Relaxed crystal structures

CuFe5O8 (F-43m), relaxed in r2SCAN+U:
{"group": "F-43m", "cell": {"a": 8.433}, "sites": [["Cu", "4a", 0, 0, 0], ["Fe", "4c", 0.25, 0.25, 0.25], ["Fe", "16e", 0.6276, 0.6276, 0.6276], ["O", "16e", 0.3813, 0.3813, 0.3813], ["O", "16e", 0.8644, 0.8644, 0.8644]]}

Zn3Fe9O16 (P-4m2), relaxed in r2SCAN+U:
{"group": "P-4m2", "cell": {"a": 5.967, "c": 8.506}, "sites": [["Fe", "1a", 0, 0, 0], ["Zn", "1c", 0.5, 0.5, 0.5], ["Zn", "2g", 0, 0.5, 0.749], ["Fe", "4j", 0.2509, 0, 0.6243], ["Fe", "4k", 0.7499, 0.5, 0.1259], ["O", "4j", 0.2699, 0, 0.8619], ["O", "4k", 0.7685, 0.5, 0.3652], ["O", "4j", 0.7696, 0, 0.3862], ["O", "4k", 0.2683, 0.5, 0.8858]]}

CoFe8Ga3O16 (P1), relaxed in r2SCAN+U:
{"group": "P1", "cell": {"a": 5.969, "b": 5.972, "c": 8.386, "alpha": 90.13, "beta": 90.13, "gamma": 90.04}, "sites": [["Co", "1a", 0, 0, 0], ["Fe", "1a", 0.2453, 0.5006, 0.8721], ["Fe", "1a", 0.2565, 0.9852, 0.3717], ["Fe", "1a", 0.5051, 0.237, 0.1281], ["Fe", "1a", 0.5061, 0.7435, 0.1273], ["Fe", "1a", 0.7513, 0.5038, 0.8761], ["Fe", "1a", 0.7511, 0.9884, 0.3773], ["Fe", "1a", 0.9971, 0.2445, 0.6235], ["Fe", "1a", 0.9976, 0.7452, 0.6191], ["Ga", "1a", 0.0094, 0.4869, 0.2479], ["Ga", "1a", 0.4968, 0.4891, 0.5026], ["Ga", "1a", 0.4984, 0.001, 0.7491], ["O", "1a", 0.0008, 0.2704, 0.862], ["O", "1a", 0.0123, 0.2372, 0.3824], ["O", "1a", 0.0129, 0.7453, 0.373], ["O", "1a", 0.244, 0.0071, 0.6189], ["O", "1a", 0.2439, 0.4847, 0.6325], ["O", "1a", 0.2644, 0.4911, 0.115], ["O", "1a", 0.2666, 0.0064, 0.1365], ["O", "1a", 0.4928, 0.7467, 0.382], ["O", "1a", 0.4938, 0.2399, 0.3687], ["O", "1a", 0.4982, 0.7348, 0.8686], ["O", "1a", 0.4995, 0.2591, 0.8823], ["O", "1a", 0.731, 0.9968, 0.1317], ["O", "1a", 0.7517, 0.4811, 0.1186], ["O", "1a", 0.7531, 0.4838, 0.6299], ["O", "1a", 0.7562, 0.006, 0.6254], ["O", "1a", 0.9997, 0.7256, 0.8682]]}

Zn2Fe9GaO16 (Pm), relaxed in r2SCAN+U:
{"group": "Pm", "cell": {"a": 5.972, "b": 5.968, "c": 8.477, "beta": 89.71}, "sites": [["Fe", "1a", 0, 0, 0.998], ["Zn", "1b", 0.5062, 0.5, 0.5021], ["Zn", "1a", 0.4998, 0, 0.7528], ["Ga", "1b", 0.9942, 0.5, 0.2517], ["Fe", "2c", 0.0047, 0.2496, 0.6239], ["Fe", "2c", 0.4962, 0.2453, 0.1304], ["Fe", "1b", 0.7509, 0.5, 0.8734], ["Fe", "1a", 0.2511, 0, 0.3759], ["Fe", "1a", 0.744, 0, 0.3771], ["Fe", "1b", 0.2504, 0.5, 0.8734], ["O", "2c", 0.0006, 0.272, 0.8636], ["O", "1a", 0.2737, 0, 0.1283], ["O", "1a", 0.7305, 0, 0.1378], ["O", "2c", 0.5073, 0.2345, 0.366], ["O", "1b", 0.2346, 0.5, 0.635], ["O", "1b", 0.7716, 0.5, 0.6373], ["O", "2c", 0.993, 0.2441, 0.3797], ["O", "1b", 0.2549, 0.5, 0.1235], ["O", "1b", 0.7407, 0.5, 0.1206], ["O", "2c", 0.5007, 0.2719, 0.8898], ["O", "1a", 0.2259, 0, 0.6241], ["O", "1a", 0.7711, 0, 0.6146]]}

CoFe4GaO8 (P2/m), relaxed in r2SCAN+U:
{"group": "P2/m", "cell": {"a": 5.949, "b": 5.987, "c": 8.43, "beta": 90.01}, "sites": [["Co", "2m", 0.2448, 0, 0.621], ["Fe", "1a", 0, 0, 0], ["Fe", "1d", 0.5, 0, 0], ["Fe", "1f", 0, 0.5, 0.5], ["Fe", "1h", 0.5, 0.5, 0.5], ["Fe", "4o", 0.2561, 0.2475, 0.2504], ["Ga", "2n", 0.2458, 0.5, 0.8782], ["O", "2m", 0.0233, 0, 0.2373], ["O", "2m", 0.4821, 0, 0.2445], ["O", "2n", 0.0094, 0.5, 0.2542], ["O", "2n", 0.4885, 0.5, 0.2413], ["O", "4o", 0.2398, 0.2455, 0.0046], ["O", "4o", 0.2421, 0.2683, 0.4852]]}

CoFe4GaO8 (P21), relaxed in r2SCAN+U:
{"group": "P2_1", "cell": {"a": 5.986, "b": 8.364, "c": 5.934, "beta": 89.91}, "sites": [["Fe", "2a", 0.7535, 0, 0.7546], ["Ga", "2a", 0.2461, 0.2512, 0.7546], ["Co", "2a", 0.5003, 0.1257, 0.2545], ["Fe", "2a", 0.7442, 0.3755, 0.5011], ["Fe", "2a", -0.0017, 0.1265, 0.2552], ["Fe", "2a", 0.7426, 0.3757, 0.0012], ["O", "2a", 0.0096, 0.8666, 0.7587], ["O", "2a", 0.4929, 0.8753, 0.7596], ["O", "2a", 0.7574, 0.1351, 0.013], ["O", "2a", 0.7587, 0.1276, 0.4918], ["O", "2a", 0.9939, 0.3836, 0.76], ["O", "2a", 0.5044, 0.3746, 0.7608], ["O", "2a", 0.2408, 0.1174, 0.0097], ["O", "2a", 0.2413, 0.1257, 0.4939]]}

ZnFe5O8 (Pmma), relaxed in r2SCAN+U:
{"group": "Pmma", "cell": {"a": 5.964, "b": 5.961, "c": 8.555}, "sites": [["Zn", "2e", 0.25, 0, 0.3751], ["Fe", "2a", 0, 0, 0], ["Fe", "2d", 0, 0.5, 0.5], ["Fe", "2f", 0.25, 0.5, 0.1253], ["Fe", "4k", 0.25, 0.2491, 0.7479], ["O", "4i", 0.0174, 0, 0.7608], ["O", "4j", 0.0195, 0.5, 0.7365], ["O", "4k", 0.25, 0.2313, 0.9857], ["O", "4k", 0.25, 0.2681, 0.51]]}

ZnFe5O8 (P2221), relaxed in r2SCAN+U:
{"group": "P222_1", "cell": {"a": 5.951, "b": 6.002, "c": 8.378}, "sites": [["Zn", "2a", 0.2435, 0, 0], ["Fe", "2b", 0.2468, 0.5, 0], ["Fe", "2c", 0, 0.7538, 0.25], ["Fe", "2d", 0.5, 0.7562, 0.25], ["Fe", "4e", 0.2542, 0.2523, 0.3746], ["O", "4e", 0.0097, 0.2595, 0.9972], ["O", "4e", 0.2601, 0.4933, 0.7593], ["O", "4e", 0.2607, 0.0095, 0.7487], ["O", "4e", 0.4876, 0.2586, 0.9899]]}
